Relaxed structures from a DFT study of interstitial F in Ta2O5 (C2/c)

They can include metastable forms and reference structures, such as a clean host or a free molecule. Learned potentials proposed many of the starting structures, and made any amorphous part.

A periodic cell (FO50Ta20, atomic moments summing to 0.9 μB), relaxed in r2SCAN:
71
Lattice="6.4114 -7.3006 0.0282 -7.7548 -2.4335 5.341 -5.068 -7.3006 -5.3974" pbc="T T T"
Ta -0.769 -13.355 -4.118
O -5.417 -6.801 -4.063
Ta -3.635 -6.114 -4.01
Ta -3.637 -10.96 -3.948
O -1.792 -14.955 -3.402
O -1.807 -10.079 -3.366
O 2.177 -11.922 -2.856
O -4.347 -9.446 -2.882
O -0.823 -12.42 -2.555
O -7.177 -9.991 -2.593
O -0.764 -7.589 -2.552
O -3.282 -11.766 -1.989
O 3.134 -9.381 -2.005
O -3.291 -6.956 -2.041
O 0.395 -10.277 -1.637
Ta -1.452 -6.07 -1.468
O -6.08 -12.68 -1.402
Ta -1.419 -10.873 -1.383
Ta -7.868 -8.518 -1.426
O -6.113 -7.756 -1.376
O 0.318 -5.364 -1.354
Ta 2.126 -10.934 -1.299
Ta -4.339 -8.47 -1.317
Ta 2.108 -6.035 -1.252
Ta -4.282 -13.302 -1.225
O -2.574 -9.367 -0.75
O -2.486 -14.294 -0.682
O -8.878 -11.818 -0.732
O 3.934 -6.948 -0.677
O -2.452 -4.535 -0.704
O -4.981 -14.874 -0.207
O -5.009 -9.977 -0.176
O -4.992 -5.115 -0.186
O 1.4 -7.582 -0.147
O 1.458 -2.718 -0.133
O -1.474 -12.032 0.049
O -7.871 -14.313 0.109
O -7.841 -9.47 0.136
O -1.434 -7.061 0.104
O -1.476 -2.164 0.122
F -0.604 -9.821 0.43
O -10.353 -10.088 0.637
O -3.951 -7.626 0.649
O -3.996 -2.775 0.644
O -3.962 -12.504 0.675
O 2.438 -5.221 0.692
Ta -8.524 -10.999 1.225
Ta -2.097 -8.544 1.19
Ta -8.508 -6.132 1.229
Ta -2.11 -3.663 1.244
O -6.736 -11.668 1.258
O -6.735 -6.822 1.326
O -0.347 -4.376 1.341
Ta -4.98 -10.932 1.392
Ta 1.553 -8.475 1.439
Ta -4.968 -6.086 1.382
O -9.529 -7.676 1.941
O -3.102 -10.075 1.959
O -3.161 -5.181 1.978
O -0.308 -8.621 2.109
O -5.633 -9.457 2.526
O 0.912 -6.875 2.529
O -5.668 -4.566 2.491
O -2.306 -7.541 2.778
O -8.529 -5.127 2.776
O -4.698 -6.911 3.364
O -4.587 -2.107 3.371
Ta -2.796 -10.924 3.926
Ta -2.794 -6.071 3.909
O -1.015 -10.261 4.077
Ta -5.636 -3.644 4.084

A periodic cell (FO50Ta20, charge -1), relaxed in r2SCAN:
71
Lattice="6.4114 -7.3006 0.0282 -7.7548 -2.4335 5.341 -5.068 -7.3006 -5.3974" pbc="T T T"
Ta -0.758 -13.419 -4.087
O -5.382 -6.809 -4.059
Ta -3.611 -10.972 -3.95
Ta -3.607 -6.113 -3.981
O -1.762 -14.94 -3.354
O -1.763 -10.071 -3.36
O 2.137 -11.926 -2.789
O -4.311 -9.496 -2.819
O -7.148 -9.978 -2.582
O -0.757 -7.565 -2.555
O -0.75 -12.422 -2.53
O -3.256 -11.817 -1.997
O 3.169 -9.399 -2.003
O -3.261 -6.963 -2.05
O -9.598 -9.296 -1.909
Ta -1.412 -6.035 -1.458
O -6.066 -12.651 -1.375
Ta -1.408 -10.902 -1.421
Ta -7.817 -8.473 -1.422
O -6.033 -7.748 -1.395
Ta -4.291 -13.348 -1.289
O 0.371 -10.225 -1.326
Ta -4.282 -8.487 -1.294
O 0.383 -5.374 -1.328
Ta 2.155 -10.941 -1.224
Ta 2.138 -6.148 -1.195
O -2.43 -14.221 -0.698
O -8.847 -11.821 -0.729
O -2.455 -9.363 -0.717
O -2.426 -4.487 -0.721
O 4.017 -6.987 -0.626
O -4.952 -14.85 -0.16
O -4.951 -9.993 -0.15
O 1.535 -7.605 -0.078
O -4.953 -5.075 -0.05
O 1.455 -2.605 -0.014
O -7.821 -14.325 0.143
O -7.787 -9.457 0.136
O -1.58 -6.898 0.126
O -1.333 -2.188 0.132
O -1.426 -11.859 0.158
O -10.335 -10.072 0.602
O -3.789 -2.7 0.59
O -3.943 -12.514 0.66
O -3.996 -7.654 0.667
O 2.496 -5.208 0.706
O -0.408 -8.912 1.068
Ta -8.517 -10.963 1.212
Ta -2.185 -8.47 1.242
O -6.768 -6.873 1.202
Ta -8.514 -6.095 1.195
O -6.739 -11.68 1.307
O -0.317 -4.398 1.35
Ta -2.089 -3.667 1.264
Ta -4.962 -10.968 1.412
Ta 1.438 -8.626 1.51
Ta -5.011 -6.146 1.467
O -9.531 -7.636 1.941
O -3.11 -10.064 2
O -3.186 -5.164 2.024
F -5.652 -3.231 1.972
O -5.646 -9.509 2.546
O 0.811 -7.062 2.572
O -2.014 -7.533 2.822
O -8.504 -5.146 2.775
O -5.799 -5.197 2.934
O -4.472 -7.143 3.363
Ta -2.742 -10.955 3.945
O -0.962 -10.242 4.017
Ta -2.774 -6.103 3.955
Ta -5.601 -3.666 4.004

A periodic cell (FO50Ta20, charge -1), relaxed in r2SCAN:
71
Lattice="6.4114 -7.3006 0.0282 -7.7548 -2.4335 5.341 -5.068 -7.3006 -5.3974" pbc="T T T"
Ta -0.636 -13.471 -4.169
Ta -3.591 -10.985 -3.995
Ta -3.574 -6.045 -3.899
O -1.72 -14.96 -3.413
O -1.802 -10.056 -3.39
O -5.341 -6.421 -3.341
O 2.333 -11.685 -2.854
O -4.303 -9.451 -2.874
O -0.909 -12.409 -2.617
O -7.159 -10.007 -2.591
O -0.735 -7.573 -2.555
O -3.334 -11.807 -2.011
O 3.151 -9.293 -1.955
O -3.205 -6.977 -1.984
Ta -1.415 -10.972 -1.474
Ta -7.835 -8.503 -1.475
O -6.072 -12.683 -1.383
O 0.355 -10.248 -1.375
Ta -1.417 -6.081 -1.406
Ta -4.289 -13.369 -1.267
Ta -4.263 -8.519 -1.296
O -6.065 -7.85 -1.275
Ta 2.11 -6.042 -1.285
O 0.328 -5.315 -1.334
Ta 2.164 -10.876 -1.238
O -2.454 -14.265 -0.705
O -8.831 -11.86 -0.727
O -2.445 -9.402 -0.712
O 3.827 -6.937 -0.721
O -2.466 -4.574 -0.684
O -4.995 -14.89 -0.151
O -4.93 -10.024 -0.164
O -4.955 -5.141 -0.221
O 1.438 -2.684 -0.155
O 1.411 -7.547 -0.147
O -1.467 -2.326 0.02
O -7.807 -14.387 0.077
O -1.436 -11.906 0.125
O -7.872 -9.474 0.095
F 5.819 -7.426 0.198
O -1.402 -7.041 0.16
O -10.394 -10.075 0.617
O -3.949 -12.523 0.662
O -3.91 -7.659 0.663
O 2.476 -5.194 0.671
O -3.935 -2.776 0.681
Ta -8.525 -10.96 1.214
Ta -2.085 -8.571 1.235
Ta -8.509 -6.088 1.226
Ta -2.077 -3.702 1.248
O -6.748 -11.669 1.306
O -0.296 -9.24 1.258
O -6.731 -6.8 1.313
Ta -4.948 -6.109 1.345
O -0.305 -4.392 1.349
Ta -4.967 -10.965 1.418
Ta 1.461 -8.514 1.409
O -3.135 -10.079 1.985
O -9.497 -7.677 1.96
O -3.07 -5.263 1.962
O -5.677 -9.441 2.481
O -5.501 -4.64 2.489
O 0.803 -7.047 2.561
O -2.079 -7.611 2.813
O -8.565 -5.145 2.78
O -4.6 -6.967 3.324
O -4.596 -2.089 3.334
O -0.897 -10.343 3.594
Ta -2.773 -6.09 3.906
Ta -2.745 -10.878 3.956
Ta -5.615 -3.634 4.048

A periodic cell (FO50Ta20, charge +1), relaxed in r2SCAN:
71
Lattice="6.4114 -7.3006 0.0282 -7.7548 -2.4335 5.341 -5.068 -7.3006 -5.3974" pbc="T T T"
Ta -0.796 -13.43 -4.079
O -5.426 -6.82 -4.09
Ta -3.654 -10.994 -3.905
Ta -3.65 -6.1 -3.909
O -1.814 -14.98 -3.345
O -1.814 -10.078 -3.319
O 2.136 -11.405 -3.217
O -4.346 -9.498 -2.805
O -0.855 -12.462 -2.511
O -7.209 -10.017 -2.541
O -0.746 -7.565 -2.5
O -4.731 -5.166 -2.296
O -3.31 -11.833 -1.959
O -3.228 -7.058 -1.981
O 3.104 -9.338 -1.929
Ta -1.467 -10.959 -1.386
Ta -7.846 -8.499 -1.419
Ta -1.458 -6.112 -1.386
O -6.072 -12.657 -1.282
O 0.341 -10.303 -1.271
O -6.078 -7.787 -1.333
O 0.302 -5.363 -1.271
Ta -4.301 -13.407 -1.219
Ta 2.159 -10.859 -1.191
Ta -4.306 -8.528 -1.246
Ta 2.039 -6.153 -1.14
O -2.463 -14.259 -0.652
O -8.892 -11.823 -0.67
O -2.557 -4.568 -0.657
O -2.476 -9.408 -0.625
O 3.921 -6.964 -0.615
O -4.945 -14.942 -0.177
O -4.99 -10.005 -0.123
O 1.393 -7.643 -0.098
O 1.429 -2.713 -0.071
F -5.06 -5.124 0.047
O -7.897 -9.46 0.146
O -7.893 -14.33 0.174
O -1.464 -11.915 0.197
O -1.466 -7.043 0.203
O -1.492 -2.208 0.168
O -3.974 -12.517 0.714
O -10.408 -10.061 0.7
O -3.995 -7.633 0.722
O 2.417 -5.247 0.744
O -4.008 -2.821 0.669
O -6.777 -11.623 1.346
Ta -8.554 -10.971 1.27
Ta -2.134 -8.545 1.309
Ta -8.563 -6.095 1.276
Ta -2.135 -3.704 1.309
Ta -4.993 -10.945 1.449
O -0.369 -9.265 1.416
O -6.774 -6.83 1.378
O -0.37 -4.403 1.387
Ta 1.398 -8.559 1.534
Ta -5.006 -6.242 1.675
O -3.154 -10.081 2.048
O -9.605 -7.64 2.041
O -3.179 -5.23 2.062
O -5.658 -9.446 2.566
O 0.744 -7.026 2.565
O -5.689 -4.621 2.591
O -8.565 -5.139 2.843
O -2.159 -7.561 2.877
O -4.673 -6.978 3.443
O -4.643 -2.11 3.381
Ta -2.787 -10.924 3.999
Ta -2.755 -6.055 4.019
O -1.022 -10.228 4.081
Ta -5.666 -3.645 4.157

A periodic cell (FO50Ta20, charge +3), relaxed in r2SCAN:
71
Lattice="6.4114 -7.3006 0.0282 -7.7548 -2.4335 5.341 -5.068 -7.3006 -5.3974" pbc="T T T"
Ta -0.785 -13.543 -4.312
O -5.419 -6.82 -4.074
Ta -3.583 -6.186 -4.002
Ta -3.61 -10.979 -3.921
O -1.798 -14.908 -3.316
O -1.764 -10.11 -3.322
O 1.893 -11.878 -2.82
O -4.28 -9.5 -2.787
O -0.446 -12.336 -2.561
O -7.193 -10.01 -2.557
O -0.835 -7.551 -2.519
O 0.823 -12.59 -2.052
O -3.141 -11.881 -2
O 3.087 -9.429 -1.968
O -3.355 -6.922 -2
Ta -7.865 -8.54 -1.428
Ta -1.528 -6.08 -1.395
O -6.036 -12.597 -1.288
Ta -1.508 -10.823 -1.343
Ta -4.359 -8.478 -1.252
O -6.112 -7.784 -1.342
O 0.258 -5.352 -1.316
Ta -4.28 -13.351 -1.206
O 0.315 -10.172 -1.236
Ta 1.975 -6.12 -1.171
Ta 2.102 -10.757 -1.072
O -8.868 -11.823 -0.67
O 3.957 -7.009 -0.657
O -2.469 -14.277 -0.644
O -2.481 -9.357 -0.62
O -2.592 -4.548 -0.643
O -4.972 -14.869 -0.142
O -4.995 -9.99 -0.145
O 1.412 -7.603 -0.083
O 1.45 -2.738 -0.1
O -7.848 -14.345 0.143
O -1.426 -11.926 0.143
F -4.987 -5.071 0.118
O -1.474 -2.224 0.141
O -7.872 -9.48 0.158
O -1.493 -7.021 0.185
O -3.945 -12.491 0.695
O -10.378 -10.117 0.663
O -3.994 -7.639 0.704
O 2.478 -5.249 0.74
O -3.991 -2.762 0.71
Ta -8.522 -6.125 1.212
Ta -8.488 -10.993 1.275
Ta -2.135 -8.511 1.331
Ta -2.09 -3.717 1.299
O -6.736 -11.691 1.38
Ta -4.971 -10.931 1.423
O -0.372 -9.239 1.415
O -6.748 -6.847 1.354
O -0.324 -4.399 1.404
Ta 1.371 -8.5 1.562
Ta -4.979 -6.258 1.691
O -3.147 -10.086 2.044
O -9.672 -7.598 1.998
O -3.153 -5.231 2.073
O -5.666 -9.472 2.576
O 0.731 -6.999 2.592
O -5.688 -4.631 2.563
O -8.52 -5.17 2.808
O -2.138 -7.544 2.889
O -4.641 -2.1 3.378
O -4.663 -6.989 3.452
Ta -2.707 -11.007 3.93
Ta -2.712 -6.022 4.016
O -0.994 -10.239 4.093
Ta -5.631 -3.68 4.124

A periodic cell (FO120Ta48, charge -1), relaxed in r2SCAN:
169
Lattice="-12.8228 0 -0.0563 -3.7247 7.3006 -10.7666 -3.7247 -7.3006 -10.7666" pbc="T T T"
O -17.807 -0.359 -20.878
O -7.764 0.509 -20.194
O -10.567 -0.328 -19.549
O -13.082 0.275 -19.004
O -15.97 -0.278 -18.727
O -12.076 -2.074 -18.174
O -18.481 0.35 -18.204
Ta -10.232 -1.19 -17.596
Ta -16.635 1.232 -17.619
O -8.455 -0.479 -17.506
O -14.862 1.943 -17.519
Ta -6.683 -1.195 -17.414
Ta -13.084 1.24 -17.434
O -17.674 -2.085 -16.891
O -11.241 0.357 -16.856
O -17.659 2.774 -16.882
O -7.375 -2.703 -16.322
O -13.735 -0.255 -16.316
O -7.339 2.138 -16.3
O -10.238 -2.154 -16.029
O -16.67 0.276 -16.047
O -10.233 2.697 -16.011
O -12.752 -2.769 -15.484
O -6.335 -0.356 -15.462
O -12.739 2.089 -15.484
O -15.522 -1.898 -14.957
Ta -10.92 -3.667 -14.911
Ta -17.316 -1.246 -14.937
Ta -10.904 1.189 -14.897
Ta -17.312 3.627 -14.938
O -9.148 -4.379 -14.836
Ta -7.367 -3.68 -14.76
O -9.125 0.486 -14.815
O -15.539 2.92 -14.841
Ta -13.755 -1.23 -14.745
Ta -7.35 1.188 -14.72
Ta -13.76 3.631 -14.746
O -5.566 -2.782 -14.198
O -11.917 -0.343 -14.166
O -11.93 4.518 -14.157
O -5.511 2.081 -14.145
O -14.35 -4.615 -13.551
O -8.033 -2.173 -13.616
O -14.441 0.261 -13.624
O -8.023 2.696 -13.609
O -14.436 5.126 -13.624
O -17.417 -5.241 -13.371
O -17.317 -0.281 -13.366
O -17.32 4.585 -13.364
O -10.916 -2.7 -13.345
O -10.906 2.159 -13.33
O -7.019 -4.505 -12.799
O -13.435 -2.08 -12.786
O -6.998 0.339 -12.782
O -13.423 2.762 -12.794
O -7.014 5.208 -12.784
O -16.239 -3.046 -12.743
Ta -5.17 -3.643 -12.264
Ta -11.582 -6.047 -12.206
Ta -11.559 -1.222 -12.198
O -9.786 -0.49 -12.158
Ta -5.169 1.231 -12.193
O -16.212 1.929 -12.153
Ta -11.585 3.656 -12.212
Ta -5.169 6.1 -12.206
O -9.79 -5.362 -12.134
O -9.809 4.37 -12.128
Ta -14.432 6.102 -12.061
Ta -8.017 -6.059 -12.047
Ta -14.527 -3.557 -11.996
Ta -8.018 -1.21 -12.048
Ta -14.44 1.217 -12.047
Ta -8.032 3.669 -12.042
O -12.558 -4.52 -11.472
O -12.603 0.317 -11.468
O -6.189 2.776 -11.46
O -12.594 5.204 -11.475
O -6.135 -2.08 -11.448
O -15.053 -5.154 -10.958
O -8.652 -2.704 -10.924
O -15.121 -0.287 -10.93
O -8.71 2.181 -10.917
O -15.102 4.592 -10.949
O -8.689 7.041 -10.927
O -5.141 -4.603 -10.678
O -11.406 -2.191 -10.656
O -11.575 -7.036 -10.644
O -5.182 0.281 -10.619
O -11.597 2.685 -10.648
O -5.175 5.134 -10.637
F -15.952 -2.831 -10.543
O -7.653 -5.203 -10.105
O -13.802 -2.711 -10.131
O -7.727 -0.318 -10.105
O -14.098 2.078 -10.112
O -7.678 4.532 -10.101
Ta -5.816 -6.079 -9.53
Ta -12.185 -3.687 -9.536
Ta -5.892 -1.198 -9.482
Ta -12.274 1.173 -9.525
Ta -5.844 3.633 -9.511
Ta -12.24 6.06 -9.535
Ta -15.08 -6.102 -9.377
O -10.401 -4.416 -9.442
Ta -15.131 -1.327 -9.4
O -10.489 0.497 -9.444
O -4.067 2.93 -9.419
Ta -15.112 3.632 -9.378
O -10.46 5.363 -9.447
Ta -8.684 6.078 -9.356
Ta -8.665 -3.658 -9.345
Ta -8.719 1.216 -9.344
O -4.19 -1.667 -8.967
O -13.242 -5.217 -8.792
O -6.842 -2.782 -8.754
O -13.272 -0.386 -8.808
O -6.885 2.122 -8.768
O -13.266 4.515 -8.803
O -2.946 -4.594 -8.218
O -9.344 -2.157 -8.224
O -2.864 0.298 -8.243
O -9.398 2.732 -8.243
O -2.956 5.148 -8.221
O -5.826 -5.117 -7.956
O -12.275 2.148 -7.958
O -12.19 -2.728 -7.949
O -6.026 -0.217 -7.909
O -5.838 4.61 -7.948
O -14.742 -2.121 -7.461
O -8.333 -4.52 -7.396
O -8.427 0.4 -7.378
O -14.772 2.798 -7.431
Ta -12.911 -1.224 -6.876
Ta -6.507 -3.632 -6.807
O -11.152 -0.493 -6.759
Ta -6.528 1.267 -6.798
O -4.736 1.929 -6.754
Ta -12.936 3.661 -6.846
O -11.164 4.382 -6.774
O -4.729 -2.95 -6.67
Ta -9.366 -1.178 -6.655
Ta -2.95 1.215 -6.676
Ta -9.388 3.685 -6.668
Ta -2.956 -3.647 -6.632
O -7.526 -2.08 -6.081
O -13.938 0.326 -6.13
O -7.554 2.816 -6.087
O -3.632 -0.287 -5.554
O -10.038 -2.698 -5.541
O -10.049 2.197 -5.528
O -12.93 -2.173 -5.29
O -12.938 2.703 -5.272
O -6.532 0.297 -5.23
O -2.614 -2.794 -4.698
O -9.035 -0.334 -4.705
O -2.628 2.076 -4.715
Ta -13.607 1.163 -4.193
Ta -7.201 -1.216 -4.126
O -11.817 0.501 -4.067
O -5.42 -1.931 -4.045
Ta -3.638 -1.24 -3.975
Ta -10.053 1.242 -3.944
O -1.793 -0.394 -3.402
O -8.167 2.078 -3.403
O -4.284 0.27 -2.851
O -7.18 -0.274 -2.552
O -9.68 0.33 -2.022
O -12.487 -0.504 -1.394
O -2.454 0.343 -0.698

A periodic cell (FO120Ta48, charge +1), relaxed in r2SCAN:
169
Lattice="-12.8228 0 -0.0563 -3.7247 7.3006 -10.7666 -3.7247 -7.3006 -10.7666" pbc="T T T"
O -17.808 -0.348 -20.899
O -7.783 0.492 -20.199
O -10.583 -0.351 -19.561
O -13.101 0.272 -19.025
O -15.974 -0.27 -18.743
O -12.075 -2.091 -18.204
O -18.486 0.346 -18.218
Ta -10.24 -1.197 -17.61
Ta -16.65 1.235 -17.632
O -8.463 -0.501 -17.537
O -14.876 1.943 -17.535
Ta -6.687 -1.191 -17.425
Ta -13.105 1.235 -17.445
O -17.665 -2.077 -16.889
O -11.264 0.341 -16.876
O -17.653 2.784 -16.881
O -7.307 2.095 -16.357
O -7.344 -2.69 -16.299
O -13.765 -0.275 -16.332
O -16.659 0.271 -16.06
O -10.238 -2.168 -16.046
O -10.256 2.704 -16.025
O -12.744 -2.782 -15.502
O -6.355 -0.326 -15.461
O -12.764 2.073 -15.499
Ta -17.306 -1.241 -14.951
Ta -10.899 -3.667 -14.913
O -15.54 -1.948 -14.856
O -9.127 0.49 -14.905
Ta -10.911 1.178 -14.935
Ta -17.33 3.643 -14.941
O -9.126 -4.378 -14.836
Ta -13.76 -1.237 -14.759
O -15.559 2.916 -14.829
Ta -7.349 -3.67 -14.739
Ta -7.345 1.196 -14.731
Ta -13.779 3.595 -14.72
O -11.921 -0.362 -14.187
O -11.925 4.515 -14.171
O -5.516 -2.765 -14.143
O -5.558 2.1 -14.114
O -7.992 3.204 -14.06
O -14.43 -4.59 -13.648
O -8.044 -2.186 -13.619
O -14.43 0.268 -13.645
O -14.432 5.132 -13.645
O -17.312 -5.125 -13.373
O -17.271 -0.268 -13.38
O -10.969 2.146 -13.363
O -17.337 4.607 -13.374
O -10.9 -2.7 -13.348
O -8.411 2.141 -13.109
O -7 -4.512 -12.783
O -13.412 -2.086 -12.814
O -6.928 0.237 -12.788
O -13.432 2.78 -12.795
O -7.006 5.28 -12.783
Ta -11.571 -6.057 -12.228
Ta -5.16 -3.628 -12.195
O -16.208 -2.919 -12.16
Ta -11.565 -1.195 -12.231
Ta -5.156 1.187 -12.207
O -16.218 1.933 -12.159
Ta -11.566 3.656 -12.236
Ta -5.141 6.132 -12.2
O -9.796 -5.35 -12.137
Ta -14.432 -3.626 -12.076
Ta -8.021 -1.229 -12.052
O -9.788 -0.481 -12.144
Ta -14.443 1.217 -12.067
O -9.763 4.317 -12.125
Ta -14.415 6.106 -12.079
Ta -8.018 -6.05 -12.049
Ta -7.945 3.755 -12.045
O -12.591 -4.516 -11.494
O -12.595 0.344 -11.492
O -6.25 2.743 -11.477
O -12.584 5.207 -11.498
O -6.183 -2.096 -11.435
O -15.097 -5.138 -10.97
O -15.106 -0.279 -10.951
O -15.1 4.599 -10.966
O -8.694 -2.706 -10.916
O -8.689 7.033 -10.943
F -8.767 2.193 -10.777
O -11.577 -7.028 -10.661
O -11.574 -2.164 -10.664
O -11.571 2.69 -10.664
O -5.187 5.115 -10.657
O -5.163 -4.597 -10.629
O -5.167 0.268 -10.612
O -7.703 4.502 -10.157
O -7.677 -5.213 -10.097
O -14.087 -2.78 -10.127
O -7.695 -0.321 -10.094
O -14.087 2.083 -10.121
Ta -5.832 -6.098 -9.515
Ta -12.247 -3.669 -9.548
Ta -5.831 -1.242 -9.504
Ta -12.268 1.207 -9.546
Ta -5.833 3.614 -9.52
O -10.471 5.359 -9.465
Ta -12.248 6.072 -9.549
Ta -15.105 -6.099 -9.401
O -10.472 -4.377 -9.448
Ta -8.696 -3.68 -9.351
O -4.065 -1.942 -9.402
Ta -15.105 -1.247 -9.379
O -10.47 0.481 -9.444
O -4.063 2.922 -9.433
Ta -15.106 3.643 -9.396
Ta -8.706 6.086 -9.366
Ta -8.708 1.073 -9.148
O -13.265 -5.213 -8.81
O -6.861 -2.773 -8.765
O -13.267 -0.346 -8.804
O -6.872 2.08 -8.768
O -13.268 4.524 -8.815
O -2.948 -4.588 -8.241
O -9.368 -2.169 -8.231
O -2.945 0.276 -8.222
O -9.381 2.695 -8.233
O -2.959 5.136 -8.223
O -12.249 -2.703 -7.976
O -12.251 2.169 -7.978
O -5.852 4.593 -7.97
O -5.845 -5.136 -7.944
O -5.859 -0.258 -7.938
O -8.356 -4.526 -7.409
O -14.76 -2.094 -7.438
O -8.374 0.332 -7.381
O -14.749 2.794 -7.45
Ta -12.931 -1.21 -6.859
Ta -12.916 3.684 -6.864
Ta -6.506 -3.636 -6.824
O -11.151 -0.503 -6.755
Ta -6.455 1.262 -6.808
O -11.14 4.388 -6.774
O -4.729 -2.94 -6.721
Ta -2.925 1.249 -6.66
O -4.705 1.973 -6.732
Ta -9.369 3.682 -6.67
Ta -2.957 -3.664 -6.648
Ta -9.407 -1.274 -6.619
O -7.536 -2.092 -6.083
O -13.931 0.354 -6.126
O -7.522 2.783 -6.102
O -3.623 -0.249 -5.557
O -10.032 2.168 -5.564
O -10.068 -2.746 -5.549
O -12.925 -2.164 -5.279
O -6.524 0.287 -5.257
O -12.917 2.715 -5.298
O -2.615 -2.766 -4.712
O -9.033 -0.354 -4.725
O -2.599 2.095 -4.706
Ta -13.582 1.213 -4.176
O -5.406 -1.87 -4.079
Ta -7.197 -1.229 -4.14
O -11.811 0.499 -4.083
Ta -3.622 -1.194 -3.987
Ta -10.039 1.21 -3.989
O -1.775 -0.334 -3.384
O -8.193 2.089 -3.414
O -4.284 0.3 -2.862
O -7.183 -0.267 -2.57
O -9.687 0.351 -2.049
O -12.468 -0.482 -1.393
O -2.45 0.359 -0.698

A periodic cell (FO120Ta48, charge +3), relaxed in r2SCAN:
169
Lattice="-12.8228 0 -0.0563 -3.7247 7.3006 -10.7666 -3.7247 -7.3006 -10.7666" pbc="T T T"
O -17.828 -0.342 -20.892
O -7.8 0.495 -20.2
O -10.59 -0.353 -19.553
O -13.137 0.317 -19.012
O -15.968 -0.252 -18.693
O -12.072 -2.088 -18.206
O -18.497 0.341 -18.21
Ta -10.19 -1.296 -17.677
Ta -16.707 1.245 -17.613
Ta -6.683 -1.239 -17.46
O -8.449 -0.514 -17.542
O -14.922 1.99 -17.522
Ta -13.179 1.301 -17.441
O -17.653 -2.085 -16.897
O -11.228 0.326 -16.918
O -17.69 2.795 -16.867
O -7.34 -2.715 -16.322
O -13.735 -0.239 -16.327
O -7.359 2.174 -16.289
O -10.237 -2.17 -16.057
O -10.23 2.695 -16.053
O -16.679 0.281 -16.043
O -12.737 -2.766 -15.504
O -6.346 -0.375 -15.506
O -12.716 2.078 -15.489
Ta -10.898 1.058 -15.172
Ta -17.288 -1.272 -14.964
Ta -10.901 -3.675 -14.915
O -15.521 -1.945 -14.855
O -9.13 0.471 -14.906
Ta -17.332 3.667 -14.949
O -9.125 -4.374 -14.831
Ta -13.748 -1.229 -14.761
Ta -7.295 1.11 -14.797
O -15.559 2.926 -14.805
Ta -7.35 -3.672 -14.742
Ta -13.775 3.598 -14.701
O -5.507 -2.778 -14.159
O -11.902 -0.306 -14.177
O -11.905 4.49 -14.156
O -5.633 2.137 -14.142
O -14.433 0.277 -13.658
O -14.433 -4.594 -13.647
O -8.018 -2.157 -13.631
O -8.264 2.711 -13.642
O -14.406 5.112 -13.605
O -17.323 -5.132 -13.371
O -10.907 -2.694 -13.356
O -17.366 -0.253 -13.409
O -10.606 2.24 -13.408
O -17.36 4.608 -13.366
O -9.33 1.976 -12.888
O -7.01 -4.512 -12.789
O -13.417 -2.074 -12.828
O -7.058 0.378 -12.809
O -13.302 2.726 -12.827
O -7.067 5.196 -12.795
Ta -11.578 -6.053 -12.224
Ta -5.169 -3.625 -12.201
O -16.218 -2.915 -12.174
Ta -11.577 -1.216 -12.221
Ta -5.189 1.216 -12.229
O -16.23 1.932 -12.188
Ta -11.64 3.771 -12.192
Ta -5.153 6.133 -12.201
Ta -8.031 -6.051 -12.052
O -9.805 -5.35 -12.138
Ta -14.442 -3.626 -12.08
Ta -8.036 -1.213 -12.053
O -9.807 -0.501 -12.13
Ta -14.458 1.197 -12.066
O -9.813 4.416 -12.089
Ta -14.453 6.146 -12.062
Ta -8.025 3.854 -11.909
O -12.603 -4.513 -11.49
O -6.188 -2.069 -11.461
O -12.595 0.339 -11.497
O -6.292 2.76 -11.471
O -12.591 5.244 -11.462
O -15.116 -5.125 -10.963
O -15.11 -0.275 -10.974
O -15.089 4.598 -10.982
O -8.702 -2.698 -10.93
O -8.7 7.037 -10.93
O -11.58 -2.168 -10.65
F -8.694 2.228 -10.703
O -11.544 2.681 -10.712
O -5.212 5.095 -10.668
O -11.594 -7.01 -10.641
O -5.178 -4.592 -10.634
O -5.193 0.285 -10.647
O -14.066 2.091 -10.155
O -7.689 -5.207 -10.099
O -14.094 -2.771 -10.129
O -7.699 -0.319 -10.103
O -7.715 4.533 -10.107
Ta -12.248 1.196 -9.569
Ta -5.797 3.553 -9.558
Ta -5.846 -6.088 -9.518
Ta -12.258 -3.675 -9.543
Ta -5.838 -1.23 -9.517
O -10.456 0.48 -9.453
O -4.039 2.893 -9.46
Ta -12.254 6.117 -9.501
Ta -15.13 -6.081 -9.392
O -10.48 -4.372 -9.439
Ta -8.707 -3.664 -9.362
O -4.066 -1.925 -9.422
Ta -15.108 -1.24 -9.384
Ta -15.074 3.638 -9.414
O -10.489 5.379 -9.438
Ta -8.74 6.148 -9.318
Ta -8.696 1.054 -9.114
O -13.285 -5.212 -8.798
O -6.863 -2.764 -8.779
O -13.259 -0.338 -8.81
O -6.853 2.072 -8.752
O -13.269 4.536 -8.817
O -2.973 5.124 -8.269
O -2.97 -4.593 -8.207
O -9.364 -2.158 -8.226
O -2.94 0.291 -8.241
O -9.375 2.684 -8.224
O -12.264 -2.702 -7.971
O -12.241 2.178 -8.01
O -5.809 4.543 -7.985
O -5.854 -5.127 -7.948
O -5.861 -0.248 -7.949
O -14.743 2.794 -7.466
O -8.37 -4.515 -7.404
O -14.772 -2.076 -7.449
O -8.367 0.323 -7.357
Ta -12.916 -1.198 -6.87
Ta -12.899 3.663 -6.87
Ta -6.51 -3.617 -6.844
Ta -6.431 1.263 -6.795
O -11.134 4.386 -6.768
O -4.744 -2.901 -6.743
O -11.146 -0.499 -6.744
Ta -2.907 1.25 -6.669
O -4.691 1.98 -6.727
Ta -9.366 3.671 -6.667
Ta -2.975 -3.608 -6.648
Ta -9.406 -1.29 -6.6
O -7.541 -2.094 -6.071
O -13.943 0.346 -6.127
O -7.514 2.773 -6.097
O -3.651 -0.256 -5.582
O -10.031 2.167 -5.561
O -10.071 -2.764 -5.539
O -12.935 -2.161 -5.282
O -12.916 2.696 -5.303
O -6.498 0.272 -5.244
O -2.635 -2.762 -4.7
O -9.031 -0.367 -4.712
O -2.602 2.085 -4.706
Ta -13.589 1.206 -4.17
O -5.407 -1.936 -4.053
Ta -7.178 -1.226 -4.137
O -11.816 0.49 -4.072
Ta -3.646 -1.186 -4.014
Ta -10.042 1.205 -3.991
O -1.801 -0.354 -3.373
O -8.196 2.087 -3.408
O -4.3 0.276 -2.854
O -7.198 -0.278 -2.557
O -9.701 0.352 -2.037
O -12.499 -0.462 -1.389
O -2.471 0.341 -0.701
